Relaxed structures from a DFT study of interstitial F in amorphous In-Ga-Zn oxide (In:Ga:Zn = 1:1:2)

They can include metastable forms and reference structures, such as a clean host or a free molecule. Learned potentials proposed many of the starting structures, and made any amorphous part.

A periodic cell (FGa18In18O90Zn36, charge -1), relaxed in r2SCAN:
163
Lattice="12.8108 0 0 0 12.8108 0 0 0 12.8108" pbc="T T T"
Ga 1.463 0.204 0.036
Zn 0.211 4.302 0.292
O 6.807 5.202 0.279
O 11.92 5.914 0.32
Ga 3.183 3.257 0.535
Zn 7.301 7.124 0.524
O 3.866 9.118 0.542
O 2.447 1.612 0.634
O 8.708 10.299 0.6
Zn 1.911 8.635 0.729
O 2.008 4.652 0.771
In 4.369 11.313 0.817
Ga 9.142 12.098 0.768
O 5.064 0.498 0.926
O 12.04 2.679 1.013
Ga 6.804 0.823 1.092
O 4.438 5.942 1.344
Ga 11.434 9.858 1.354
Ga 10.44 3.494 1.541
O 7.127 2.609 1.626
O 0.527 12.573 1.563
O 10.791 8.218 1.923
In 5.87 4.395 1.995
Ga 2.72 5.858 2.003
O 0.446 9.617 2.008
In 11.537 0.695 2.053
O 4.232 3.13 2.094
Zn 5.005 8.627 2.087
Zn 3.61 1.044 2.228
O 9.804 1.942 2.231
Zn 11.511 6.385 2.163
O 1.793 7.407 2.166
O 6.974 7.987 2.171
Zn 7.608 9.947 2.195
O 10.684 11.402 2.178
O 7.983 12.647 2.165
O 5.75 10.511 2.402
O 10.322 4.918 2.634
O 3.367 11.879 2.552
In 1.449 11.255 2.914
In 8.161 1.688 3.45
O 7.054 5.168 3.472
Ga 0.637 8.262 3.482
O 2.506 5.011 3.618
Zn 10.036 8.329 3.674
O 12.694 6.452 3.834
O 4.684 7.843 3.802
Zn 5.252 11.743 3.784
Zn 3.457 3.402 3.9
Zn 9.882 11.443 3.941
O 8.783 9.791 3.965
O 11.851 0.925 4.089
O 2.941 1.562 4.051
Zn 9.072 4.966 4.086
In 6.633 7.098 4.157
O 6.207 0.731 4.29
O 2.008 9.261 4.371
O 11.939 8.773 4.562
In 0.962 1.321 4.731
Ga 1.021 5.187 4.655
O 9.548 6.765 4.698
O 9.024 0.282 4.754
O 0.37 3.469 4.779
O 1.129 11.997 4.77
O 8.371 3.293 4.947
Ga 3.437 8.254 5.048
Zn 6.6 4.01 5.23
Zn 4.517 1.184 5.341
O 4.749 3.549 5.315
O 4.14 11.883 5.405
O 6.902 11.159 5.576
Zn 10.833 0.398 5.698
O 2.912 6.666 5.723
O 6.966 8.39 5.715
Ga 8.12 9.787 5.726
O 10.779 11.238 5.676
Ga 7.467 0.088 5.75
In 11.392 6.643 5.763
Zn 4.304 5.358 6.032
O 6.214 5.809 6.004
Ga 11.802 9.817 6.094
In 2.327 10.937 6.059
O 0.457 5.635 6.416
Zn 5.266 10.738 6.532
In 12.226 3.385 6.642
O 3.808 9.374 6.563
O 0.739 1.526 6.779
O 7.038 1.518 6.83
O 10.698 4.937 6.811
O 10.577 1.918 6.907
Zn 8.717 2.578 6.859
O 0.51 10.243 7.037
O 11.11 8.298 7.061
O 4.058 1.367 7.218
Zn 6.841 7.189 7.202
F 8.645 12.353 7.331
Zn 1.933 6.397 7.389
O 8.73 9.711 7.488
Zn 2.215 0.977 7.848
O 3.468 4.996 7.827
Zn 3.785 3.148 7.968
Zn 9.436 5.325 8.172
O 2.346 11.807 8.226
Ga 9.782 8.432 8.338
O 5.684 11.397 8.282
In 5.827 0.832 8.416
O 8.32 3.755 8.438
O 8.492 7.012 8.406
Zn 3.947 8.708 8.434
Ga 0.543 11.287 8.544
Zn 11.323 1.39 8.622
O 5.55 7.601 8.63
O 12.489 3.146 8.715
O 2.332 7.69 8.702
In 7.924 11.083 8.903
O 12.083 12.51 8.986
O 5.392 2.829 9.138
Zn 4.494 5.978 9.112
O 2.566 2.189 9.415
Zn 4.006 11.539 9.401
Ga 6.859 3.771 9.614
O 7.371 0.123 9.714
In 12.335 4.845 9.823
O 10.518 8.574 10.008
O 10.274 5.148 10.102
O 6.212 5.428 10.139
In 7.16 7.409 10.139
Zn 0.896 2.189 10.227
O 0.169 6.703 10.191
O 7.653 9.426 10.186
O 3.786 9.711 10.221
O 0.361 10.427 10.176
O 4.661 0.316 10.307
Zn 9.493 3.373 10.335
O 10.431 1.709 10.386
Ga 1.94 7.183 10.431
O 9.598 11.457 10.491
Zn 4.126 2.148 10.644
Zn 8.899 0.585 10.818
O 3.419 6.194 10.775
Zn 12.315 8.652 10.788
O 7.717 2.898 10.98
In 11.619 11.833 11.031
Zn 2.048 10.274 11.131
O 0.019 3.514 11.344
Zn 6.238 12.399 11.258
O 0.298 0.634 11.468
In 9.296 9.545 11.527
O 1.425 8.466 11.697
Ga 4.878 9.204 11.691
O 5.841 7.648 11.848
O 8.666 7.346 11.935
Zn 11.574 1.934 12.025
O 4.349 3.525 11.973
In 4.939 5.607 12.044
In 10.177 5.958 12.074
O 5.691 10.777 12.097
O 11.419 9.931 12.302
O 7.776 0.248 12.421
O 2.517 11.559 12.452
O 9.682 3.993 12.706
O 10.644 0.137 12.788
Zn 7.788 3.521 12.765

A periodic cell (FGa18In18O90Zn36, charge -1), relaxed in HSE06:
163
Lattice="12.8108 0 0 0 12.8108 0 0 0 12.8108" pbc="T T T"
Ga 1.463 0.203 0.037
Zn 0.191 4.307 0.283
O 6.785 5.202 0.283
O 11.882 5.91 0.303
Ga 3.174 3.265 0.542
Zn 7.282 7.128 0.514
O 3.862 9.133 0.538
O 2.459 1.61 0.613
O 8.708 10.304 0.585
Zn 1.916 8.628 0.725
O 1.982 4.635 0.801
In 4.362 11.327 0.805
Ga 9.146 12.096 0.767
O 5.074 0.491 0.952
O 12.023 2.677 1.009
Ga 6.811 0.82 1.101
O 4.417 5.91 1.341
Ga 11.438 9.86 1.356
Ga 10.426 3.485 1.533
O 7.124 2.605 1.635
O 0.526 12.588 1.565
O 10.793 8.236 1.944
In 11.534 0.696 2.048
In 5.862 4.388 1.988
Ga 2.706 5.85 2.012
O 0.449 9.626 2.023
O 4.227 3.137 2.093
Zn 11.483 6.391 2.149
Zn 5.009 8.675 2.093
Zn 3.593 1.045 2.224
O 9.811 1.939 2.245
O 1.802 7.41 2.165
O 6.963 7.99 2.168
Zn 7.615 9.938 2.192
O 10.688 11.404 2.173
O 7.997 12.656 2.162
O 5.758 10.537 2.386
O 3.35 11.873 2.532
O 10.295 4.917 2.601
In 1.438 11.27 2.907
In 8.172 1.681 3.453
O 7.035 5.181 3.457
Ga 0.645 8.26 3.485
O 2.48 5.016 3.635
Zn 10.061 8.328 3.709
O 12.684 6.455 3.796
O 4.684 7.887 3.8
Zn 5.25 11.761 3.774
Zn 3.45 3.41 3.893
Zn 9.894 11.435 3.943
O 2.919 1.574 4.046
O 8.794 9.788 3.974
O 11.865 0.9 4.075
Zn 9.068 4.976 4.067
In 6.59 7.095 4.144
O 6.22 0.734 4.295
O 2.008 9.253 4.385
Ga 0.954 5.157 4.606
O 11.961 8.756 4.59
In 0.955 1.318 4.733
O 9.613 6.739 4.712
O 9.022 0.278 4.753
O 0.3 3.457 4.774
O 1.146 11.999 4.762
O 8.371 3.291 4.932
Ga 3.448 8.273 5.059
Zn 6.604 4.019 5.209
Zn 4.518 1.209 5.343
O 4.758 3.535 5.29
O 4.126 11.898 5.389
O 6.897 11.152 5.578
Ga 7.466 0.08 5.743
Zn 10.831 0.402 5.684
O 7.002 8.357 5.691
Ga 8.108 9.781 5.722
O 10.8 11.238 5.67
In 11.415 6.65 5.797
O 3.001 6.689 5.754
O 6.228 5.803 5.992
Zn 4.327 5.331 6.052
Ga 11.809 9.817 6.103
In 2.323 10.939 6.05
O 0.48 5.664 6.363
Zn 5.249 10.785 6.534
O 3.805 9.407 6.567
In 12.223 3.376 6.657
O 7.049 1.494 6.84
O 0.769 1.554 6.767
O 10.582 1.919 6.907
Zn 8.711 2.574 6.858
O 10.759 4.963 6.887
O 0.514 10.259 7.038
O 11.109 8.309 7.075
O 4.08 1.367 7.229
Zn 6.846 7.182 7.195
F 8.649 12.333 7.328
Zn 1.963 6.387 7.358
O 8.717 9.704 7.484
Zn 2.234 0.974 7.843
O 3.483 4.981 7.836
Zn 3.784 3.137 8.01
Zn 9.437 5.326 8.197
O 2.346 11.809 8.224
Ga 9.773 8.437 8.343
O 5.692 11.414 8.283
In 5.845 0.836 8.43
O 8.31 3.762 8.434
O 8.492 7.016 8.418
Zn 3.942 8.708 8.428
Ga 0.55 11.291 8.548
Zn 11.315 1.385 8.628
O 5.554 7.603 8.623
O 12.498 3.147 8.719
O 2.351 7.66 8.705
In 7.921 11.074 8.894
O 12.103 12.518 8.997
O 5.404 2.822 9.148
Zn 4.48 5.994 9.124
O 2.569 2.175 9.427
Zn 4.016 11.55 9.402
Ga 6.853 3.79 9.612
O 7.388 0.102 9.712
In 12.316 4.833 9.832
O 10.515 8.576 10.01
O 10.271 5.131 10.121
O 6.209 5.442 10.141
In 7.147 7.423 10.134
Zn 0.894 2.189 10.225
O 0.176 6.677 10.174
O 7.673 9.425 10.18
O 3.785 9.72 10.219
O 0.359 10.427 10.173
O 4.682 0.32 10.309
Zn 9.471 3.359 10.344
O 10.422 1.708 10.386
Ga 1.935 7.167 10.426
O 9.622 11.443 10.489
Zn 4.135 2.146 10.655
Zn 8.918 0.545 10.824
O 3.414 6.191 10.793
Zn 12.315 8.645 10.778
O 7.695 2.917 10.978
In 11.63 11.822 11.032
Zn 2.045 10.262 11.132
O 0.017 3.512 11.339
Zn 6.252 12.399 11.261
O 0.294 0.624 11.473
In 9.304 9.545 11.523
O 1.424 8.452 11.69
Ga 4.866 9.21 11.693
O 5.828 7.654 11.835
O 8.661 7.34 11.935
Zn 11.578 1.922 12.021
O 4.33 3.536 11.979
In 4.932 5.607 12.047
In 10.142 5.936 12.077
O 5.673 10.782 12.091
O 11.422 9.934 12.306
O 7.776 0.252 12.427
O 2.511 11.562 12.445
O 9.661 3.982 12.706
O 10.642 0.13 12.786
Zn 7.767 3.521 12.766

A periodic cell (Ga18In18O90Zn36), relaxed in r2SCAN:
162
Lattice="12.8108 0 0 0 12.8108 0 0 0 12.8108" pbc="T T T"
Ga 1.478 0.199 0.055
Zn 0.279 4.28 0.272
O 6.808 5.183 0.286
O 11.947 5.87 0.34
Ga 3.244 3.233 0.532
Zn 7.337 7.086 0.546
O 3.883 9.094 0.537
O 8.695 10.316 0.604
O 2.454 1.617 0.658
O 2.075 4.648 0.742
Zn 1.945 8.576 0.746
Ga 9.127 12.108 0.716
In 4.367 11.293 0.77
O 5.071 0.484 0.933
O 12.095 2.672 1.006
Ga 6.802 0.837 1.109
O 4.458 5.986 1.395
Ga 11.482 9.855 1.372
Ga 10.514 3.528 1.508
O 7.155 2.624 1.646
O 0.57 12.567 1.601
O 10.801 8.225 1.914
In 11.563 0.674 2.028
In 5.9 4.447 2.031
Ga 2.733 5.811 2.037
O 0.478 9.593 2.03
O 4.276 3.151 2.126
Zn 5.019 8.524 2.068
Zn 3.616 1.047 2.219
Zn 11.51 6.404 2.156
O 1.837 7.385 2.223
O 7.016 7.969 2.179
Zn 7.604 9.919 2.17
O 10.724 11.396 2.163
O 8.04 12.707 2.157
O 9.909 1.989 2.254
O 5.746 10.467 2.322
O 3.37 11.868 2.531
O 10.324 4.933 2.616
In 1.459 11.231 2.959
In 8.252 1.785 3.392
O 7.061 5.248 3.514
Ga 0.649 8.253 3.511
O 2.482 4.917 3.626
Zn 10.018 8.388 3.645
Zn 5.084 11.607 3.671
Zn 9.764 11.503 3.809
O 12.677 6.455 3.854
O 4.826 7.957 3.9
O 8.73 9.833 3.915
O 2.925 1.564 4.045
Zn 3.561 3.381 3.98
Zn 9.07 4.986 4.05
O 11.828 0.723 4.105
O 6.051 0.641 4.208
In 6.832 7.261 4.236
O 2.013 9.291 4.382
Ga 0.972 5.119 4.621
O 9.498 6.807 4.649
O 11.925 8.802 4.56
O 8.951 0.301 4.728
In 0.916 1.316 4.719
O 0.236 3.424 4.692
O 1.237 12.022 4.811
O 8.333 3.302 4.944
Ga 3.458 8.29 5.034
Zn 6.625 4.176 5.244
Zn 4.325 0.874 5.273
O 4.204 11.681 5.393
Ga 7.275 0.15 5.524
O 4.765 3.694 5.462
O 2.845 6.708 5.646
Zn 10.741 0.351 5.66
In 11.355 6.62 5.732
O 10.398 11.052 5.726
O 7.221 8.561 5.819
Ga 8.46 9.963 5.838
Zn 4.364 5.607 6.001
O 6.274 5.979 6.01
O 7.143 11.238 6.022
Ga 11.704 9.795 6.111
In 2.323 10.882 6.13
O 0.445 5.548 6.402
Zn 5.389 10.572 6.53
In 12.206 3.374 6.624
O 3.824 9.326 6.606
O 10.634 4.907 6.73
O 0.769 1.58 6.755
Zn 8.732 2.581 6.844
O 7.214 1.32 6.909
O 10.561 1.838 6.897
O 0.395 10.319 7.013
O 4.093 1.296 7.131
O 11.058 8.257 7.058
Zn 6.893 7.341 7.252
Zn 1.946 6.331 7.353
Zn 4.154 3.215 7.455
O 8.878 9.846 7.704
O 3.544 5.008 7.755
Zn 2.235 1.064 7.857
Zn 9.44 5.33 8.157
O 2.324 11.812 8.208
O 5.609 11.29 8.335
In 5.82 0.755 8.383
O 8.319 3.759 8.398
Ga 9.829 8.427 8.438
O 8.525 7.031 8.453
Zn 3.938 8.666 8.479
Zn 11.333 1.403 8.642
Ga 0.522 11.31 8.559
O 12.434 3.132 8.692
O 2.316 7.635 8.68
O 5.572 7.598 8.673
O 5.419 2.819 8.98
In 7.705 10.918 9.027
O 12.038 12.5 9.002
Zn 4.508 5.938 9.11
O 2.513 2.131 9.437
Zn 3.954 11.535 9.448
O 7.422 0.054 9.624
Ga 6.864 3.739 9.577
In 12.354 4.819 9.804
O 10.283 5.125 10.074
O 6.208 5.378 10.147
O 10.559 8.5 10.104
O 0.174 6.663 10.226
In 7.177 7.315 10.193
O 3.763 9.679 10.236
O 0.366 10.418 10.177
O 4.688 0.355 10.254
Zn 0.895 2.141 10.286
Zn 9.493 3.361 10.341
O 7.617 9.329 10.323
O 10.412 1.69 10.39
Ga 1.944 7.153 10.423
Zn 4.107 2.247 10.491
O 9.587 11.41 10.58
Zn 8.911 0.524 10.789
O 3.437 6.185 10.768
Zn 12.352 8.638 10.853
O 7.705 2.872 10.956
In 11.616 11.809 11.052
Zn 2.04 10.249 11.152
O 0.001 3.492 11.336
Zn 6.212 12.476 11.264
O 0.278 0.601 11.51
In 9.323 9.496 11.585
O 1.434 8.433 11.714
Ga 4.904 9.178 11.678
O 5.846 7.611 11.886
Zn 11.555 1.93 12.027
O 4.388 3.505 11.951
In 10.236 5.938 12.043
O 8.695 7.296 11.967
O 5.669 10.795 12.023
In 4.926 5.597 12.067
O 11.457 9.93 12.329
O 7.743 0.269 12.402
O 2.531 11.568 12.431
Zn 7.794 3.521 12.739
O 9.7 3.972 12.681
O 10.637 0.156 12.805
